Relaxed surfaces of Mg5In2 (Ibam)

Miller indices refer to the conventional cell with roughly a = 7.3 Å, b = 14.0 Å, c = 6.2 Å. A slab's termination, or an adsorbate's site, needn't be the most stable one. Unless it was free, the lattice is the bulk crystal's, which may come from another functional.

A (251) slab (20 In and 50 Mg atoms), relaxed in r2SCAN+rVV10:
70
Lattice="12.2174 0 0 4.9435 12.4054 0 0 0 25.1759" pbc="T T F"
Mg 10.284 10.936 7.357
In 7.619 9.878 7.563
Mg 8.659 2.669 7.974
In 5.796 1.52 8.113
Mg 12.955 12.076 8.348
Mg 3.071 0.251 8.385
In 8.995 5.546 8.447
Mg 14.907 9.521 8.404
Mg 5.202 11.244 8.568
Mg 11.754 6.451 8.682
Mg 6.298 4.366 8.853
Mg 6.609 7.483 8.965
In 12.158 9.396 9.051
Mg 0.768 1.896 9.422
Mg 9.5 8.354 9.424
In 10.323 0.752 9.644
Mg 3.722 2.874 9.927
Mg 3.997 6.045 9.889
In 13.509 4.724 10.142
Mg 10.598 3.658 10.289
Mg 10.302 11.868 10.347
In 4.466 8.966 10.603
Mg 7.314 10.148 10.662
Mg 7.371 2.006 10.76
Mg 13.833 7.691 10.848
Mg 14.025 10.859 11.23
Mg 8.199 5.31 11.333
In 2.58 0.573 11.443
Mg 4.863 11.795 11.758
In 5.516 4.256 11.86
Mg 11.162 6.245 11.925
Mg 11.397 9.409 11.979
In 8.695 8.192 12.311
Mg 12.859 2.869 12.453
Mg 5.834 7.069 12.453
Mg 9.764 1.113 12.723
Mg 2.74 5.314 12.723
In 11.848 12.395 12.865
Mg 9.145 11.179 13.197
Mg 4.437 1.937 13.251
In 10.083 3.926 13.316
Mg 15.679 8.793 13.417
In 13.019 7.61 13.733
Mg 7.4 2.872 13.843
Mg 6.518 9.729 13.946
Mg 1.766 0.492 14.328
Mg 8.227 6.176 14.415
Mg 13.229 10.44 14.514
In 16.076 11.622 14.573
Mg 10.24 8.719 14.828
Mg 5.001 4.525 14.886
In 2.09 3.458 15.034
Mg 11.877 5.309 15.249
Mg 11.602 2.137 15.287
In 5.276 7.43 15.532
Mg 2.613 6.287 15.754
Mg 11.043 12.234 15.752
In 8.384 11.192 16.125
Mg 8.99 0.7 16.21
Mg 9.301 3.817 16.323
Mg 3.845 1.731 16.494
Mg 15.341 9.343 16.607
In 6.603 2.636 16.729
Mg 12.528 7.931 16.791
Mg 7.587 8.512 16.828
Mg 5.636 11.066 16.772
In 9.803 6.662 17.063
Mg 6.94 5.513 17.202
In 12.923 10.71 17.613
Mg 10.258 9.652 17.818

A (101) slab (12 In and 30 Mg atoms), relaxed in r2SCAN+rVV10:
42
Lattice="8.5063 0 0 -3.1314 7.909 0 0 0 26.9494" pbc="T T F"
Mg -1.996 6.493 7.348
In 7.02 0.41 7.362
Mg 3.55 5.374 7.387
Mg 6.261 3.254 7.468
In 0.618 4.429 7.565
Mg 1.072 7.298 7.576
Mg 2.925 2.492 8.12
Mg -0.016 2.214 9.49
In 2.252 0.21 9.771
Mg 5.305 1.027 9.868
Mg 4.774 7.043 9.935
In 4.767 4.055 9.952
Mg -1.05 5.131 10.057
Mg 2.1 5.441 10.256
Mg 3.201 2.467 11.872
In 0.554 3.842 12.225
Mg 0.559 0.826 12.281
Mg 6.35 2.682 12.27
Mg 0.15 6.922 12.289
In 3.108 7.659 12.386
Mg 5.352 5.681 12.711
Mg 2.284 5.554 14.239
In 4.527 3.576 14.564
Mg 4.417 0.644 14.68
Mg 1.701 2.5 14.669
Mg -1.021 4.313 14.66
In -1.425 7.393 14.725
Mg 7.566 0.859 15.077
Mg 5.536 5.794 16.694
Mg 0.179 6.104 16.893
Mg 2.861 4.192 17.015
In 2.869 7.18 16.998
Mg 5.462 2.299 17.081
In 0.008 3.116 17.179
Mg 2.276 1.112 17.459
Mg 7.841 0.834 18.83
Mg 6.563 3.937 19.373
In -1.489 6.806 19.385
Mg 4.505 0.072 19.481
In 3.746 2.916 19.588
Mg 1.125 4.742 19.602
Mg 4.085 5.861 19.562

A (123) slab (24 In and 60 Mg atoms), relaxed in r2SCAN+rVV10 with the first 34 atoms held:
84
Lattice="8.5063 0 0 -3.0977 19.5111 0 0 0 26.4281" pbc="T T F"
In 6.513 5.769 10.973
In -0.569 10.689 10.997
Mg 2.145 1.768 11.365
Mg 3.696 6.765 11.43
Mg 5.248 11.761 11.496
Mg 7.358 3.037 11.604
Mg 1.059 8.423 11.885
Mg 2.089 11.714 11.932
Mg 4.297 17.101 12.213
Mg 6.406 8.376 12.321
Mg -0.548 13.373 12.387
Mg 1.003 18.369 12.453
In 3.717 9.448 12.82
In 5.141 14.369 12.844
In 2.545 4.395 12.91
In -1.976 18.985 12.887
Mg 6.811 0.47 13.344
Mg 2.162 14.985 13.278
Mg -0.144 5.466 13.409
Mg -1.132 16.253 13.518
Mg 4.174 2.128 13.799
Mg 5.204 5.42 13.845
Mg -1.095 10.806 14.127
Mg 1.015 2.082 14.235
Mg 2.566 7.078 14.3
Mg 4.118 12.074 14.366
In 6.832 3.153 14.734
In -0.25 8.074 14.757
In 1.138 12.69 14.8
In 2.562 17.611 14.824
Mg 5.276 8.69 15.192
Mg -1.678 13.686 15.257
Mg -0.127 18.683 15.323
Mg 1.983 9.958 15.431
In 4.898 3.779 7.226
Mg -2.46 19.348 7.701
Mg 2.27 4.682 7.802
Mg 6.436 1.581 8.264
Mg 7.422 4.8 8.261
Mg 3.354 1.411 8.396
Mg 4.802 6.486 8.423
Mg 6.478 11.633 8.621
Mg 1.338 10.223 8.765
In 0.629 2.497 8.905
In 1.993 7.423 8.905
In 3.56 12.14 8.998
In 4.895 17.049 8.974
Mg -0.985 8.097 9.303
Mg 0.698 13.148 9.358
Mg 2.212 18.016 9.511
Mg 4.337 9.34 9.69
Mg -2.086 14.688 9.91
Mg -1.008 18.04 10.072
Mg 3.347 14.782 10.223
Mg 4.272 3.884 10.344
Mg 7.941 0.15 10.51
Mg 0.993 5.199 10.562
In 0.626 15.742 10.835
In 5.1 1.135 10.959
Mg 5.227 18.722 15.711
Mg 4.082 15.249 15.758
Mg 1.952 4.527 16.048
Mg 0.941 15.349 16.079
Mg 5.601 0.789 16.313
Mg 7.293 5.738 16.443
In -1.761 16.369 16.528
In 2.781 1.748 16.775
In 4.293 6.469 16.826
In 5.738 11.36 16.801
Mg 4.973 3.683 17.006
Mg -0.14 2.35 17.198
Mg 1.468 7.34 17.35
Mg 2.966 12.26 17.362
Mg -1.166 9.025 17.493
Mg -0.08 12.537 17.782
Mg 4.006 9.208 17.959
Mg 1.881 17.752 17.96
Mg 5.564 13.934 18.27
Mg -1.357 18.918 18.271
In 1.327 10.044 18.515
In 7.315 0.051 18.569
In 2.599 14.893 18.583
Mg 4.885 16.807 18.852
Mg -0.304 15.616 18.97

A (120) slab (20 In and 50 Mg atoms), relaxed in r2SCAN+rVV10:
70
Lattice="6.2012 0 0 0 20.2469 0 0 0 26.0673" pbc="T T F"
Mg 0 4.502 7.728
In 3.101 4.928 7.687
Mg 0 10.035 7.823
In 3.101 0.126 7.859
Mg 0 0.574 7.896
Mg 1.56 17.901 7.875
Mg 4.641 17.901 7.875
Mg 1.578 7.428 8.039
Mg 4.623 7.428 8.039
In 3.101 10.035 8.01
Mg 1.569 12.687 8.029
Mg 4.632 12.687 8.029
In 3.101 15.278 7.992
Mg 0 15.332 8.754
Mg 3.101 2.576 9.412
In 0 2.631 10.112
Mg 1.57 5.233 10.373
Mg 4.631 5.233 10.373
In 0 7.969 10.545
Mg 3.101 16.997 10.466
In 0 17.75 10.492
Mg 1.574 0.01 10.606
Mg 4.627 0.01 10.606
Mg 1.585 10.624 10.592
Mg 4.617 10.624 10.592
Mg 3.101 13.684 10.625
In 0 13.063 10.694
Mg 3.101 7.922 11.109
Mg 0 15.386 12.409
Mg 1.552 2.941 12.686
Mg 4.649 2.941 12.686
In 3.101 5.506 12.938
Mg 0 6.174 12.962
In 3.101 15.384 12.976
Mg 1.567 17.975 13.034
Mg 4.634 17.975 13.034
In 3.101 0.318 13.091
Mg 0 9.528 13.105
In 3.101 10.196 13.129
Mg 1.552 12.761 13.381
Mg 4.649 12.761 13.381
Mg 0 0.316 13.659
Mg 3.101 7.78 14.959
Mg 3.101 2.019 15.443
In 0 2.64 15.374
Mg 1.585 5.078 15.475
Mg 4.617 5.078 15.475
In 0 7.733 15.522
Mg 1.574 15.692 15.462
Mg 4.627 15.692 15.462
In 0 18.199 15.575
Mg 3.101 18.952 15.602
Mg 1.57 10.469 15.694
Mg 4.631 10.469 15.694
In 0 13.071 15.955
Mg 3.101 13.126 16.656
Mg 0 0.371 17.313
Mg 1.569 3.015 18.038
Mg 4.632 3.015 18.038
Mg 1.578 8.274 18.029
Mg 4.623 8.274 18.029
In 3.101 0.424 18.076
In 3.101 5.667 18.058
Mg 0 5.668 18.244
Mg 0 15.129 18.172
In 3.101 15.576 18.209
Mg 1.56 18.048 18.192
Mg 4.641 18.048 18.192
Mg 0 11.2 18.339
In 3.101 10.775 18.381

A (141) slab (16 In and 40 Mg atoms), relaxed in r2SCAN+rVV10:
56
Lattice="9.5625 0 0 3.2615 11.7741 0 0 0 24.599" pbc="T T F"
In 7.865 1.983 7.137
Mg 3.057 4.889 7.197
Mg 11.895 10.902 7.453
Mg 7.843 4.899 7.553
In 3.443 2.116 7.694
Mg 5.596 8.955 7.848
Mg 5.687 0.223 8.171
Mg 10.343 3.03 8.349
Mg 2.894 7.794 8.347
In 5.331 6.119 8.579
In 10.23 6.013 8.686
Mg 9.75 9.048 8.659
Mg 1.662 0.038 8.834
Mg 5.833 3.214 9.049
In 7.242 10.119 9.897
Mg 8.436 1.165 9.992
Mg 7.75 7.109 9.998
Mg 2.875 4.575 10.242
In 12.308 10.019 10.37
Mg 3.9 1.307 10.589
Mg 8.734 4.174 10.818
Mg 4.901 8.079 10.921
Mg 10.6 7.533 11.347
Mg 9.705 10.991 11.322
Mg 5.798 5.161 11.534
In 1.273 2.225 11.592
In 6.337 2.255 11.857
Mg 5.117 11.137 11.962
Mg 7.707 9.045 12.637
In 3.225 6.153 12.742
In 8.289 6.183 13.007
Mg 3.764 3.247 13.065
Mg 8.525 0.875 13.252
Mg 3.119 9.191 13.277
Mg 4.661 0.328 13.678
Mg 10.391 4.233 13.781
Mg 5.662 7.101 14.01
In 10.078 10.163 14.229
Mg 6.688 3.833 14.357
Mg 1.813 1.299 14.601
Mg 10.689 7.243 14.607
In 5.582 10.063 14.702
Mg 3.73 5.194 15.55
Mg 7.901 8.37 15.765
In 8.895 2.395 15.913
Mg 12.636 11.134 15.94
In 4.231 2.289 16.02
Mg 8.782 5.378 16.25
Mg 6.668 0.614 16.252
Mg 3.876 8.185 16.428
Mg 7.228 11.227 16.751
In 6.12 6.292 16.905
Mg 1.719 3.509 17.046
Mg 10.491 9.28 17.146
Mg 6.505 3.518 17.402
In 11.26 6.425 17.462
